Relaxed surfaces of ZrSc2N3 (I4/mmm)

Miller indices refer to the conventional cell with roughly a = 3.2 Å, c = 13.6 Å. A slab's termination, or an adsorbate's site, needn't be the most stable one. Unless it was free, the lattice is the bulk crystal's, which may come from another functional.

A (001) slab (6 N, 4 Sc and 2 Zr atoms), relaxed in RPBE:
12
Lattice="3.2328 0 0 0 3.2328 0 0 0 26.4558" pbc="T T F"
Sc 0 0 7.577
N 1.616 1.616 7.551
N 0 0 9.78
Zr 1.616 1.616 9.823
Sc 0 0 12.127
N 1.616 1.616 12.085
Sc 1.616 1.616 14.328
N 0 0 14.371
Zr 0 0 16.632
N 1.616 1.616 16.675
N 0 0 18.905
Sc 1.616 1.616 18.879

A (001) slab with H added as an adsorbate (1 H, 24 N, 16 Sc and 8 Zr atoms), relaxed in RPBE with the first 24 atoms held:
49
Lattice="6.4656 0 0 0 6.4656 0 0 0 26.4558" pbc="T T F"
Sc 0 0 6.327
Sc 3.233 0 6.327
N 1.616 1.616 6.301
N 4.849 1.616 6.301
Sc 0 3.233 6.327
Sc 3.233 3.233 6.327
N 1.616 4.849 6.301
N 4.849 4.849 6.301
N 0 0 8.53
N 3.233 0 8.53
N 0 3.233 8.53
N 3.233 3.233 8.53
Zr 1.616 1.616 8.573
Zr 4.849 1.616 8.573
Zr 1.616 4.849 8.573
Zr 4.849 4.849 8.573
N 1.616 1.616 10.835
N 4.849 1.616 10.835
N 1.616 4.849 10.835
N 4.849 4.849 10.835
Sc 0 0 10.877
Sc 3.233 0 10.877
Sc 0 3.233 10.877
Sc 3.233 3.233 10.877
Sc 1.616 1.616 13.066
Sc 4.849 1.616 13.074
N 3.235 3.235 13.13
N 6.463 3.235 13.13
Sc 1.616 4.849 13.074
Sc 4.849 4.849 13.083
N 3.235 6.463 13.13
N 6.463 6.463 13.13
Zr 0.016 0.016 15.407
Zr 3.217 0.016 15.407
N 1.616 1.616 15.378
N 4.849 1.616 15.446
Zr 0.016 3.217 15.407
Zr 3.217 3.217 15.407
N 1.616 4.849 15.446
N 4.849 4.849 15.425
N 3.251 3.251 17.612
N 6.447 3.251 17.612
Sc 4.849 4.849 17.64
N 3.251 6.447 17.612
N 6.447 6.447 17.612
Sc 4.849 1.616 17.674
Sc 1.616 4.849 17.674
Sc 1.616 1.616 17.931
H 1.616 1.616 19.813

A (001) slab with H added as an adsorbate (1 H, 24 N, 16 Sc and 8 Zr atoms), relaxed in RPBE with the first 24 atoms held:
49
Lattice="6.4656 0 0 0 6.4656 0 0 0 26.4558" pbc="T T F"
Sc 0 0 6.327
Sc 3.233 0 6.327
N 1.616 1.616 6.301
N 4.849 1.616 6.301
Sc 0 3.233 6.327
Sc 3.233 3.233 6.327
N 1.616 4.849 6.301
N 4.849 4.849 6.301
N 0 0 8.53
N 3.233 0 8.53
N 0 3.233 8.53
N 3.233 3.233 8.53
Zr 1.616 1.616 8.573
Zr 4.849 1.616 8.573
Zr 1.616 4.849 8.573
Zr 4.849 4.849 8.573
N 1.616 1.616 10.835
N 4.849 1.616 10.835
N 1.616 4.849 10.835
N 4.849 4.849 10.835
Sc 0 0 10.877
Sc 3.233 0 10.877
Sc 0 3.233 10.877
Sc 3.233 3.233 10.877
N 3.236 0 13.12
N 6.462 0 13.12
Sc 1.616 1.619 13.064
Sc 4.849 1.62 13.077
N 0.004 3.233 13.142
N 3.229 3.233 13.142
Sc 1.616 4.847 13.064
Sc 4.849 4.846 13.077
Zr 0.022 0 15.392
Zr 3.211 0 15.392
N 1.616 1.614 15.444
N 4.849 1.631 15.417
Zr 0.022 3.233 15.418
Zr 3.21 3.233 15.418
N 4.849 4.834 15.417
N 1.616 4.852 15.444
N 3.334 0 17.538
N 6.364 0 17.538
Sc 4.849 1.605 17.618
Sc 4.849 4.861 17.618
N 0.015 3.233 17.659
N 3.218 3.233 17.659
Sc 1.616 1.548 17.813
Sc 1.616 4.917 17.813
H 1.616 0 19.308

A (001) slab with H added as an adsorbate (1 H, 24 N, 16 Sc and 8 Zr atoms), relaxed in RPBE with the first 24 atoms held:
49
Lattice="6.4656 0 0 0 6.4656 0 0 0 26.4558" pbc="T T F"
Sc 0 0 6.327
Sc 3.233 0 6.327
N 1.616 1.616 6.301
N 4.849 1.616 6.301
Sc 0 3.233 6.327
Sc 3.233 3.233 6.327
N 1.616 4.849 6.301
N 4.849 4.849 6.301
N 0 0 8.53
N 3.233 0 8.53
N 0 3.233 8.53
N 3.233 3.233 8.53
Zr 1.616 1.616 8.573
Zr 4.849 1.616 8.573
Zr 1.616 4.849 8.573
Zr 4.849 4.849 8.573
N 1.616 1.616 10.835
N 4.849 1.616 10.835
N 1.616 4.849 10.835
N 4.849 4.849 10.835
Sc 0 0 10.877
Sc 3.233 0 10.877
Sc 0 3.233 10.877
Sc 3.233 3.233 10.877
N 0 0 13.143
N 3.233 0 13.117
Sc 1.622 1.622 13.089
Sc 4.844 1.622 13.089
N 0 3.233 13.117
N 3.233 3.233 13.099
Sc 1.622 4.844 13.089
Sc 4.844 4.844 13.089
Zr 0 0 15.343
Zr 3.233 0 15.384
N 1.609 1.609 15.416
N 4.856 1.609 15.416
Zr 0 3.233 15.384
Zr 3.233 3.233 15.357
N 1.609 4.856 15.416
N 4.856 4.856 15.416
Sc 1.662 1.662 17.608
Sc 4.803 1.662 17.608
Sc 1.662 4.803 17.608
Sc 4.803 4.803 17.608
N 3.233 0 17.677
N 0 3.233 17.677
N 3.233 3.233 17.695
N 0 0 17.836
H 0 0 18.874
